Relaxed structures from a DFT study of these cases:
- tetrakis(ethylmethylamido)hafnium adsorbed on a full inhibitor layer of acetylacetone (enol) (bound by Hacac + OH* → C5H7O2* + H2O; 3.3 per nm²) on amorphous HfO2 with 6.7 OH per nm²
- the reaction Hf(NEtMe)4 → HfC12H32N4(H)* (in which the surface's O-H bond parts, with what it took from the surface in brackets; Hf(NEtMe)4 = tetrakis(ethylmethylamido)hafnium) at a full inhibitor layer of acetylacetone (enol) (bound by Hacac + OH* → C5H7O2* + H2O; 3.3 per nm²) on amorphous HfO2 with 6.7 OH per nm²
- the reaction O-H* + Hf(NEtMe)4 → O-Hf(NEtMe)3* + HNEtMe (Hf(NEtMe)4 = tetrakis(ethylmethylamido)hafnium) at a full inhibitor layer of acetylacetone (enol) (bound by Hacac + OH* → C5H7O2* + H2O; 3.3 per nm²) on amorphous HfO2 with 6.7 OH per nm²
- the reaction [C5H7O2]* + Hf(NEtMe)4 → NEtMe* + [C5H7O2]Hf(NEtMe)3* (Hf(NEtMe)4 = tetrakis(ethylmethylamido)hafnium) at a full inhibitor layer of acetylacetone (enol) (bound by Hacac + OH* → C5H7O2* + H2O; 3.3 per nm²) on amorphous HfO2 with 6.7 OH per nm²
- tetrakis(ethylmethylamido)hafnium adsorbed on a full inhibitor layer of acetylacetone (enol) (bound by Hacac + OH* → C5H7O2* + H2O; 3.3 per nm²), less one molecule per cell, on amorphous HfO2 with 6.7 OH per nm²
- the reaction Hf(NEtMe)4 → HfC12H32N4(H)* (in which the surface's O-H bond parts, with what it took from the surface in brackets; Hf(NEtMe)4 = tetrakis(ethylmethylamido)hafnium) at a full inhibitor layer of acetylacetone (enol) (bound by Hacac + OH* → C5H7O2* + H2O; 3.3 per nm²), less one molecule per cell, on amorphous HfO2 with 6.7 OH per nm²
- the reaction O-H* + Hf(NEtMe)4 → O-Hf(NEtMe)3* + HNEtMe (Hf(NEtMe)4 = tetrakis(ethylmethylamido)hafnium) at a full inhibitor layer of acetylacetone (enol) (bound by Hacac + OH* → C5H7O2* + H2O; 3.3 per nm²), less one molecule per cell, on amorphous HfO2 with 6.7 OH per nm²
- the reaction [C5H7O2]* + Hf(NEtMe)4 → NEtMe* + [C5H7O2]Hf(NEtMe)3* (Hf(NEtMe)4 = tetrakis(ethylmethylamido)hafnium) at a full inhibitor layer of acetylacetone (enol) (bound by Hacac + OH* → C5H7O2* + H2O; 3.3 per nm²), less one molecule per cell, on amorphous HfO2 with 6.7 OH per nm²

They can include metastable forms and reference structures, such as a clean host or a free molecule. Learned potentials proposed many of the starting structures, and made any amorphous part.

A slab (C32H70Hf29N4O67), relaxed in r2SCAN+rVV10 with the first 49 atoms held:
202
Lattice="11.0452 0 0 -0.3012 10.8186 0 0 0 35" pbc="T T F"
H 3.936 6.808 6
O 4.147 7.473 6.655
H 0.503 1.544 7.021
H 2.618 3.776 7.005
O 1.034 0.885 7.479
O 1.971 3.436 7.627
H 6.892 8.544 7.691
O 1.544 9.102 7.869
O 9.528 8.735 8.066
Hf 3.057 7.979 8.209
H 4.377 10.627 8.22
O 2.018 6.307 8.3
O 4.565 9.685 8.311
O 6.901 8.257 8.61
Hf -0.088 9.996 8.559
O 10.165 4.413 8.75
Hf 2.333 1.742 8.914
O 4.261 1.958 8.916
Hf 1.026 4.792 8.981
H 6.879 6.044 8.958
O 9.872 0.572 9.287
O 6.962 5.309 9.578
O 7.571 2.533 9.751
Hf 8.725 8.243 9.782
O 1.72 0.124 9.932
Hf 5.617 9.168 10.042
O 1.548 3.061 10.13
Hf 8.717 4.309 10.109
O 3.958 7.954 10.117
Hf 5.618 2.347 10.356
O 9.403 6.454 10.389
O 10.53 9.066 10.431
O 5.564 0.263 10.567
Hf 8.797 1.012 10.78
O 7.66 9.826 10.836
O 0.983 5.385 10.872
O 5.046 4.194 10.951
O 6.887 7.56 10.973
O 9.74 2.813 11.216
Hf 6.206 5.764 11.69
O 1.466 8.172 11.661
Hf 0.733 10.249 11.7
Hf -0.152 6.857 11.828
Hf 0.517 3.438 11.92
O 7.726 4.499 11.956
O 4.279 2.079 12.061
O 6.846 1.814 12.203
Hf 3.387 7.977 12.179
O 5.192 9.052 12.168
O 9.999 0.157 12.214
O 1.017 1.5 12.361
O 4.145 6.144 12.373
O 10.283 5.043 12.591
O 2.811 10.177 12.612
Hf 5.193 0.326 12.687
O 9.387 8.103 12.745
Hf 4.005 3.956 12.752
Hf 7.33 8.691 12.789
O 2.025 4.148 13.174
O 6.759 6.856 13.479
Hf 7.381 3.21 13.628
O 5.752 4.367 13.577
O 6.645 10.451 13.614
O 0.451 9.863 13.706
Hf 10.692 1.033 13.934
O 0.414 6.885 13.888
O 8.789 1.76 14.232
O 10.943 3.116 14.195
O 3.059 8.105 14.322
O 4.349 0.394 14.588
O 3.759 3.004 14.612
Hf 10.332 5.135 14.553
O 8.339 4.74 14.733
Hf 10.09 8.566 14.659
Hf 2.268 10.17 14.686
O 7.948 8.643 14.828
O 1.481 1.132 15.013
Hf 1.823 3.165 15.06
O 6.483 2 15.237
Hf 7.885 0.269 15.281
O 9.576 10.486 15.274
Hf 7.502 6.619 15.403
Hf 1.867 6.965 15.48
O 9.592 6.787 15.582
O 1.028 5 15.695
H 4.894 7.121 15.652
O 0.929 8.626 15.904
Hf 4.642 1.884 16.061
O 5.567 6.713 16.214
O 6.1 10.343 16.574
O 3.252 0.079 16.758
H 6.045 4 16.761
O 2.646 2.688 16.895
O 5.081 3.893 16.856
O 3.068 6.481 16.971
O 8.609 1.004 17.238
O 7.378 5.26 17.167
O 7.848 7.83 17.266
H 0.553 9.995 17.303
H 0.719 0.904 17.498
H 2.755 3.388 17.568
H 4.342 8.896 17.577
H 9.195 3.3 17.669
C 6.172 9.978 17.8
C 1.164 0.003 17.933
C 2.628 0.186 17.897
Hf 4.604 5.712 17.933
H 10.685 8.31 17.966
H 9.437 9.543 17.954
C 8.291 5.156 18.072
C 8.762 7.538 18.085
O 5.184 1.516 18.154
H 5.731 8.057 18.307
C 5.177 8.993 18.266
C 8.409 0.539 18.403
C 9.736 8.61 18.413
C 8.649 3.782 18.487
H 7.744 3.192 18.633
C 8.981 6.242 18.574
C 7.129 10.419 18.701
O 3.122 4.41 18.803
H 0.862 6.931 18.884
H 0.506 10.7 18.954
C 3.294 0.475 19.071
C 4.599 0.98 19.14
H 2.38 7.821 19.058
H 10.115 1.608 19.17
H 9.771 6.078 19.293
H 4.825 9.176 19.278
H 1.584 2.408 19.4
H 9.271 3.779 19.382
O 5.846 4.542 19.407
C 9.296 0.996 19.534
H 9.907 8.737 19.481
C 1.483 7.5 19.583
O 4.427 6.678 19.691
H 7.085 10.03 19.705
C 3.088 3.785 19.929
H 0.93 8.371 19.92
H 2.77 0.302 19.998
H 9.695 0.129 20.063
C 1.783 3.105 20.216
H 0.973 3.836 20.211
H 8.716 1.565 20.264
H 2.319 5.865 20.302
H 6.783 7.516 20.343
H 6.263 1.385 20.432
C 5.307 0.872 20.453
C 5.492 4.047 20.499
N 1.869 6.671 20.734
H 5.149 10.636 20.7
C 4.144 3.731 20.823
H 0.075 5.553 20.79
H 7.48 3.452 20.983
H 8.618 9.014 21.002
H 4.68 1.274 21.246
H 1.784 2.565 21.162
H 7.937 6.642 21.333
C 7.175 7.442 21.361
H 10.413 7.835 21.388
H 1.82 9.317 21.395
C 6.575 3.764 21.503
C 0.707 6.137 21.475
Hf 4.115 7.071 21.652
C 7.863 8.753 21.743
H 3.965 3.22 21.755
H 7.144 9.574 21.788
H 6.793 4.705 22.015
C -0.153 7.195 22.128
H 2.557 10.787 22.052
H 6.289 3.019 22.244
H 1.106 5.449 22.221
C 2.432 9.701 22.209
N 6.09 7.067 22.253
N 3.714 9.034 22.274
H 10.094 6.715 22.697
H 8.363 8.69 22.711
H 0.418 7.824 22.807
H 5.598 9.415 23.088
H 1.841 9.603 23.135
H 4.52 10.807 23.062
H 2.371 3.466 23.158
C 4.566 9.721 23.247
H 4.794 4.385 23.314
N 3.462 5.978 23.33
H 7.42 6.14 23.618
C 6.575 6.852 23.602
C 3.959 4.749 23.913
H 2.232 7.59 23.895
C 2.921 3.637 24.086
H 6.939 7.773 24.079
H 5.781 6.457 24.232
C 2.486 6.582 24.221
H 1.546 6.013 24.294
H 3.402 2.699 24.38
C 4.22 9.477 24.716
H 2.192 3.885 24.858
H 4.381 4.957 24.915
H 3.184 9.731 24.945
H 4.38 8.431 24.98
H 2.883 6.665 25.246
H 4.859 10.092 25.356

A slab (C29H61Hf29N3O67), relaxed in r2SCAN+rVV10 with the first 49 atoms held:
189
Lattice="11.0452 0 0 -0.3012 10.8186 0 0 0 35" pbc="T T F"
H 3.936 6.808 6
O 4.147 7.473 6.655
H 0.503 1.544 7.021
H 2.618 3.776 7.005
O 1.034 0.885 7.479
O 1.971 3.436 7.627
H 6.892 8.544 7.691
O 1.544 9.102 7.869
O 9.528 8.735 8.066
Hf 3.057 7.979 8.209
H 4.377 10.627 8.22
O 2.018 6.307 8.3
O 4.565 9.685 8.311
O 6.901 8.257 8.61
Hf -0.088 9.996 8.559
O 10.165 4.413 8.75
Hf 2.333 1.742 8.914
O 4.261 1.958 8.916
Hf 1.026 4.792 8.981
H 6.879 6.044 8.958
O 9.872 0.572 9.287
O 6.962 5.309 9.578
O 7.571 2.533 9.751
Hf 8.725 8.243 9.782
O 1.72 0.124 9.932
Hf 5.617 9.168 10.042
O 1.548 3.061 10.13
Hf 8.717 4.309 10.109
O 3.958 7.954 10.117
Hf 5.618 2.347 10.356
O 9.403 6.454 10.389
O 10.53 9.066 10.431
O 5.564 0.263 10.567
Hf 8.797 1.012 10.78
O 7.66 9.826 10.836
O 0.983 5.385 10.872
O 5.046 4.194 10.951
O 6.887 7.56 10.973
O 9.74 2.813 11.216
Hf 6.206 5.764 11.69
O 1.466 8.172 11.661
Hf 0.733 10.249 11.7
Hf -0.152 6.857 11.828
Hf 0.517 3.438 11.92
O 7.726 4.499 11.956
O 4.279 2.079 12.061
O 6.846 1.814 12.203
Hf 3.387 7.977 12.179
O 5.192 9.052 12.168
O 9.999 0.159 12.211
O 1.02 1.502 12.358
O 4.155 6.148 12.374
O 10.274 5.044 12.593
O 2.807 10.177 12.609
Hf 5.194 0.324 12.686
Hf 4.004 3.954 12.749
O 9.386 8.109 12.754
Hf 7.337 8.692 12.787
O 2.026 4.164 13.168
O 6.782 6.853 13.481
Hf 7.379 3.209 13.63
O 5.749 4.364 13.582
O 6.652 10.449 13.61
O 0.45 9.858 13.702
Hf 10.691 1.036 13.928
O 0.407 6.885 13.886
O 8.79 1.766 14.24
O 10.94 3.118 14.181
O 3.049 8.106 14.313
O 4.354 0.349 14.593
O 3.746 2.956 14.574
Hf 10.32 5.134 14.556
Hf 10.099 8.57 14.672
Hf 2.257 10.155 14.689
O 8.32 4.736 14.788
O 7.943 8.654 14.849
O 1.478 1.13 15.003
Hf 1.821 3.164 15.043
O 6.478 1.986 15.224
Hf 7.892 0.264 15.282
O 9.584 10.488 15.261
Hf 7.504 6.654 15.412
Hf 1.863 6.956 15.479
O 9.591 6.788 15.584
H 4.883 7.27 15.612
O 1.014 4.996 15.687
O 0.932 8.63 15.905
Hf 4.621 1.846 16.04
O 5.559 6.857 16.167
H 6.031 3.964 16.556
O 6.114 10.382 16.59
O 5.084 3.865 16.737
O 3.234 0.106 16.777
O 2.657 2.706 16.864
O 3.123 6.457 16.893
H 0.653 0.789 17.248
O 8.658 0.951 17.242
O 7.155 5.403 17.232
O 8.003 7.88 17.336
H 8.869 3.276 17.43
H 2.76 3.409 17.54
H 4.38 8.887 17.511
H 0.593 9.896 17.456
Hf 4.692 5.663 17.801
C 6.165 10.02 17.817
C 1.123 0.045 17.898
C 2.578 0.289 17.892
O 5.172 1.538 18.141
C 8.12 5.128 18.066
C 8.805 7.463 18.206
C 8.393 3.703 18.32
C 5.123 9.091 18.276
H 9.676 9.395 18.308
C 8.443 0.514 18.415
H 7.466 3.147 18.467
H 5.646 8.174 18.533
C 8.909 6.112 18.609
H 10.796 8.047 18.567
O 3.116 4.47 18.69
C 7.139 10.422 18.722
C 9.792 8.426 18.778
H 0.717 0.126 18.902
C 3.203 0.674 19.065
C 4.534 1.105 19.144
H 10.101 1.655 19.169
H 9.064 3.579 19.167
H 4.622 9.424 19.187
H 1.25 2.82 19.34
H 9.698 5.837 19.297
O 5.753 4.459 19.396
C 9.321 0.998 19.541
O 4.537 6.684 19.54
H 2.07 7.719 19.617
H 7.07 10.039 19.731
C 2.954 3.96 19.858
H 9.699 8.511 19.862
H 1.306 9.286 19.859
H 9.778 0.147 20.049
H 2.644 0.583 19.984
C 1.557 3.495 20.144
H 0.881 4.354 20.118
H 8.722 1.528 20.285
C 1.724 8.422 20.386
C 5.239 1.007 20.465
H 6.168 1.57 20.451
C 5.321 4.101 20.518
H 5.164 10.775 20.67
C 3.962 3.844 20.797
H 0.892 7.94 20.925
H 7.625 7.408 20.998
H 1.469 2.989 21.105
H 7.323 3.788 21.192
H 4.591 1.353 21.269
Hf 4.349 7.455 21.302
N 2.817 8.817 21.257
H 8.214 9.832 21.537
C 6.338 3.97 21.619
H 3.705 3.481 21.782
H 1.866 6.082 21.821
H 1.771 10.563 21.754
C 7.469 7.842 21.992
H 9.462 8.68 22.042
N 6.064 8.188 22.122
H 6.375 4.924 22.16
C 8.433 9.004 22.212
C 2.412 9.806 22.237
H 6.083 3.196 22.342
H 3.296 10.346 22.592
H 7.725 7.053 22.723
C 2.319 5.801 22.779
N 3.701 6.222 22.833
H 2.191 4.713 22.871
H 0.771 8.69 23.131
H 8.378 9.38 23.235
C 5.754 8.91 23.346
H 6.05 9.967 23.312
C 1.662 9.238 23.442
H 4.672 8.889 23.539
H 1.71 6.269 23.57
H 4.654 3.867 23.956
H 2.299 8.548 23.999
C 4.305 6.007 24.133
H 5.357 6.302 24.075
H 1.345 10.039 24.116
H 6.231 8.452 24.225
C 4.226 4.576 24.666
H 3.198 4.276 24.869
H 3.839 6.668 24.892
H 4.782 4.497 25.603

A slab (C20H38Hf28O67), relaxed in r2SCAN+rVV10 with the first 49 atoms held:
153
Lattice="11.0452 0 0 -0.3012 10.8186 0 0 0 30" pbc="T T F"
H 3.936 6.808 6
O 4.147 7.473 6.655
H 0.503 1.544 7.021
H 2.618 3.776 7.005
O 1.034 0.885 7.479
O 1.971 3.436 7.627
H 6.892 8.544 7.691
O 1.544 9.102 7.87
O 9.528 8.735 8.066
Hf 3.057 7.979 8.209
H 4.377 10.627 8.22
O 2.018 6.307 8.3
O 4.565 9.685 8.312
O 6.901 8.257 8.61
Hf -0.088 9.996 8.559
O 10.165 4.413 8.75
Hf 2.333 1.742 8.914
O 4.261 1.958 8.916
Hf 1.026 4.792 8.981
H 6.879 6.044 8.958
O 9.872 0.572 9.287
O 6.962 5.309 9.578
O 7.571 2.533 9.751
Hf 8.725 8.243 9.782
O 1.72 0.124 9.932
Hf 5.617 9.168 10.042
O 1.548 3.061 10.13
Hf 8.717 4.309 10.109
O 3.958 7.954 10.117
Hf 5.618 2.347 10.356
O 9.403 6.454 10.389
O 10.53 9.066 10.431
O 5.564 0.263 10.567
Hf 8.797 1.012 10.78
O 7.66 9.826 10.836
O 0.983 5.385 10.872
O 5.046 4.194 10.951
O 6.887 7.56 10.973
O 9.74 2.813 11.216
Hf 6.206 5.764 11.69
O 1.466 8.172 11.661
Hf 0.733 10.249 11.7
Hf -0.152 6.857 11.828
Hf 0.517 3.438 11.92
O 7.726 4.499 11.956
O 4.279 2.079 12.061
O 6.846 1.814 12.203
Hf 3.387 7.977 12.179
O 5.192 9.052 12.168
O 9.988 0.181 12.236
O 1.02 1.501 12.361
O 4.183 6.152 12.368
O 10.279 5.048 12.576
O 2.796 10.193 12.606
Hf 5.177 0.313 12.689
Hf 4.037 3.957 12.79
O 9.398 8.115 12.778
Hf 7.347 8.693 12.787
O 2.044 4.136 13.15
O 6.781 6.867 13.498
Hf 7.41 3.177 13.603
O 5.778 4.328 13.608
O 6.666 10.448 13.593
O 0.439 9.907 13.706
O 0.406 6.864 13.892
Hf 10.732 1.07 13.964
O -0.069 3.152 14.159
O 8.819 1.753 14.298
O 3.01 8.118 14.274
O 4.381 0.21 14.643
O 3.781 2.813 14.569
Hf 10.248 5.132 14.552
O 8.286 4.756 14.715
Hf 10.112 8.596 14.698
Hf 2.22 10.129 14.704
O 7.935 8.695 14.88
Hf 1.862 3.336 15.033
O 1.502 1.234 15.081
O 6.507 1.863 15.152
Hf 7.904 0.19 15.29
O 3.221 5.311 15.301
H 4.965 6.702 15.253
O 9.617 10.501 15.321
Hf 7.505 6.643 15.439
Hf 1.845 6.861 15.369
O 9.568 6.812 15.578
O 0.778 4.983 15.823
O 0.956 8.662 15.841
Hf 4.711 1.763 15.969
O 5.466 6.502 16.062
O 6.082 10.313 16.625
O 5.44 3.705 16.75
H 6.376 3.988 16.71
O 3.147 0.193 16.855
O 2.975 3.14 16.896
Hf 4.067 5.138 17.071
O 7.538 5.171 17.078
H 0.473 0.289 17.341
O 8.571 0.878 17.344
O 2.771 6.88 17.282
O 7.891 7.796 17.36
H 4.055 9.277 17.653
H 0.83 9.558 17.716
H 2.57 2.952 17.752
H 5.271 8.048 17.92
C 6.029 9.986 17.864
C 2.497 0.339 17.96
H 2.625 7.488 18.007
O 5.092 1.576 18.135
C 0.829 10.595 18.056
H 8.602 3.032 18.191
C 8.147 5.08 18.187
C 4.944 9.042 18.232
C 8.682 7.445 18.283
H 9.598 9.367 18.315
C 8.281 0.491 18.515
C 8.845 6.139 18.748
C 8.104 3.75 18.845
O 5.259 5.885 18.78
C 6.919 10.453 18.821
H 7.067 3.412 18.928
O 2.907 4.632 18.881
C 9.478 8.513 18.974
C 3.029 0.986 19.08
C 4.331 1.507 19.136
H 0.431 10.688 19.063
H 9.958 1.592 19.294
H 10.457 8.126 19.266
H 4.728 9.044 19.301
H 9.451 5.969 19.628
C 9.151 0.961 19.658
H 8.582 3.761 19.823
H 8.958 8.838 19.879
H 6.774 10.153 19.851
H 2.427 1.004 19.978
C 2.782 5.183 20.019
C 4.986 6.247 19.961
H 0.671 5.117 20.135
H 6.593 7.636 20.096
H 9.573 0.101 20.178
H 5.013 3.114 20.336
H 8.556 1.515 20.386
C 4.878 2.032 20.431
H 5.865 1.596 20.597
C 3.746 6.02 20.583
C 6.086 6.913 20.734
C 1.524 4.849 20.763
H 1.475 3.767 20.913
H 6.831 6.158 21
H 4.229 1.826 21.28
H 3.584 6.404 21.58
H 5.721 7.388 21.643
H 1.453 5.354 21.724

A slab (C32H70Hf29N4O67), relaxed in r2SCAN+rVV10 with the first 49 atoms held:
202
Lattice="11.0452 0 0 -0.3012 10.8186 0 0 0 35" pbc="T T F"
H 3.936 6.808 6
O 4.147 7.473 6.655
H 0.503 1.544 7.021
H 2.618 3.776 7.005
O 1.034 0.885 7.479
O 1.971 3.436 7.627
H 6.892 8.544 7.691
O 1.544 9.102 7.869
O 9.528 8.735 8.066
Hf 3.057 7.979 8.209
H 4.377 10.627 8.22
O 2.018 6.307 8.3
O 4.565 9.685 8.311
O 6.901 8.257 8.61
Hf -0.088 9.996 8.559
O 10.165 4.413 8.75
Hf 2.333 1.742 8.914
O 4.261 1.958 8.916
Hf 1.026 4.792 8.981
H 6.879 6.044 8.958
O 9.872 0.572 9.287
O 6.962 5.309 9.578
O 7.571 2.533 9.751
Hf 8.725 8.243 9.782
O 1.72 0.124 9.932
Hf 5.617 9.168 10.042
O 1.548 3.061 10.13
Hf 8.717 4.309 10.109
O 3.958 7.954 10.117
Hf 5.618 2.347 10.356
O 9.403 6.454 10.389
O 10.53 9.066 10.431
O 5.564 0.263 10.567
Hf 8.797 1.012 10.78
O 7.66 9.826 10.836
O 0.983 5.385 10.872
O 5.046 4.194 10.951
O 6.887 7.56 10.973
O 9.74 2.813 11.216
Hf 6.206 5.764 11.69
O 1.466 8.172 11.661
Hf 0.733 10.249 11.7
Hf -0.152 6.857 11.828
Hf 0.517 3.438 11.92
O 7.726 4.499 11.956
O 4.279 2.079 12.061
O 6.846 1.814 12.203
Hf 3.387 7.977 12.179
O 5.192 9.052 12.168
O 9.982 0.174 12.241
O 1.014 1.494 12.357
O 4.189 6.153 12.371
O 10.28 5.047 12.579
O 2.798 10.188 12.602
Hf 5.168 0.316 12.691
Hf 4.044 3.962 12.811
O 9.407 8.106 12.772
Hf 7.356 8.701 12.771
O 2.047 4.102 13.133
O 6.783 6.867 13.476
Hf 7.42 3.181 13.589
O 5.791 4.332 13.62
O 6.673 10.457 13.572
O 0.444 9.905 13.709
O 0.403 6.86 13.914
Hf 10.744 1.07 13.965
O -0.068 3.159 14.162
O 8.828 1.762 14.284
O 3.024 8.12 14.288
O 4.388 0.19 14.647
O 3.787 2.768 14.578
Hf 10.271 5.15 14.557
O 8.298 4.767 14.717
Hf 10.131 8.582 14.694
Hf 2.234 10.102 14.697
O 7.949 8.695 14.841
Hf 1.869 3.329 15.028
O 1.497 1.241 15.074
O 6.504 1.874 15.121
H 4.994 6.561 15.121
Hf 7.914 0.207 15.246
O 3.263 5.235 15.182
O 9.618 10.501 15.333
Hf 7.504 6.631 15.392
Hf 1.914 6.827 15.44
O 9.566 6.819 15.624
O 0.785 4.972 15.844
O 0.966 8.655 15.856
Hf 4.727 1.758 15.977
O 5.46 6.452 15.969
O 6.064 10.391 16.576
H 6.368 3.899 16.671
O 3.107 0.209 16.835
O 5.441 3.639 16.804
O 2.933 3.2 16.921
Hf 4.054 5.189 17.016
O 7.527 5.181 17.102
H 0.457 0.68 17.281
O 8.513 1.023 17.317
O 2.728 6.654 17.288
O 7.718 7.821 17.258
H 0.574 9.828 17.414
H 4.054 9.314 17.535
H 2.616 2.977 17.803
C 6.028 10.016 17.798
C 2.434 0.332 17.923
H 5.239 8.088 17.911
C 0.699 10.79 17.917
H 10.409 8.261 18.048
H 0.813 6.201 18.111
O 5.046 1.503 18.202
C 8.464 7.557 18.238
C 4.921 9.103 18.153
H 9.234 9.544 18.156
C 7.851 5.213 18.323
C 8.248 0.567 18.464
H 8.191 3.146 18.524
H 10.507 4.277 18.618
H 2.138 8.053 18.646
C 9.501 8.582 18.571
O 5.222 6.164 18.745
C 6.955 10.442 18.744
C 8.413 6.336 18.925
H 0.277 10.791 18.921
C 3.018 0.768 19.117
H 6.612 3.657 19.051
C 7.67 3.933 19.07
C 0.493 6.053 19.142
C 4.346 1.214 19.203
O 3.366 4.276 19.155
H 4.662 9.152 19.209
H 9.868 1.72 19.301
H 1.055 3.97 19.314
H 10.671 6.67 19.332
C 0.167 4.598 19.386
C 9.069 1.061 19.638
H 9.733 8.66 19.637
H 2.422 6.055 19.743
C 1.871 7.996 19.705
H 6.869 10.075 19.759
H 8.844 6.241 19.912
H 0.993 8.602 19.917
H 2.43 0.675 20.022
C 5.297 6.194 19.994
N 1.585 6.569 20.029
H 6.639 7.875 19.966
H 8.03 3.994 20.097
H 9.5 0.206 20.165
H 8.43 1.594 20.344
H 2.72 8.341 20.298
C 3.718 4.369 20.371
H 10.718 4.43 20.351
C 5.01 1.344 20.55
H 5.873 0.676 20.552
H 5.396 2.358 20.682
C 6.028 7.328 20.673
C 4.678 5.254 20.845
H 2.569 2.643 20.925
H 5.294 8.009 21.116
H 4.345 1.088 21.375
C 2.934 3.562 21.378
H 6.647 6.942 21.485
H 8.738 8.343 21.536
H 10.594 9.996 21.581
H 2.045 4.122 21.696
H 0.022 3.074 21.799
H 4.857 5.312 21.911
Hf 0.856 6.388 22.122
H 1.144 9.452 22.093
H 8.614 3.543 22.197
H 3.512 3.351 22.277
H 8.978 6.796 22.322
N 10.679 7.996 22.26
H 3.097 8.473 22.347
C 0.079 9.377 22.319
C 9.229 7.86 22.394
H 9.114 1.92 22.683
C 10.696 3.382 22.777
C 9.23 2.982 22.904
N -0.103 4.805 22.947
H 4.352 7.611 23.228
N 2.445 6.722 23.321
C 3.292 7.9 23.255
H -0.077 9.827 23.308
H 0.24 2.825 23.525
H 7.578 8.193 23.738
C 8.642 8.433 23.681
H 8.732 9.519 23.718
H 8.844 3.156 23.909
H 3.147 8.577 24.106
H 3.911 5.494 24.175
H 2.265 4.89 24.296
C 10.54 5.281 24.267
H 9.452 5.291 24.403
C 2.869 5.799 24.368
H -0.164 6.314 24.431
H 9.135 8.019 24.563
H -0.061 4.669 25.067
C 2.771 6.363 25.783
H 3.448 7.205 25.93
H 1.756 6.704 25.994
H 3.035 5.596 26.514
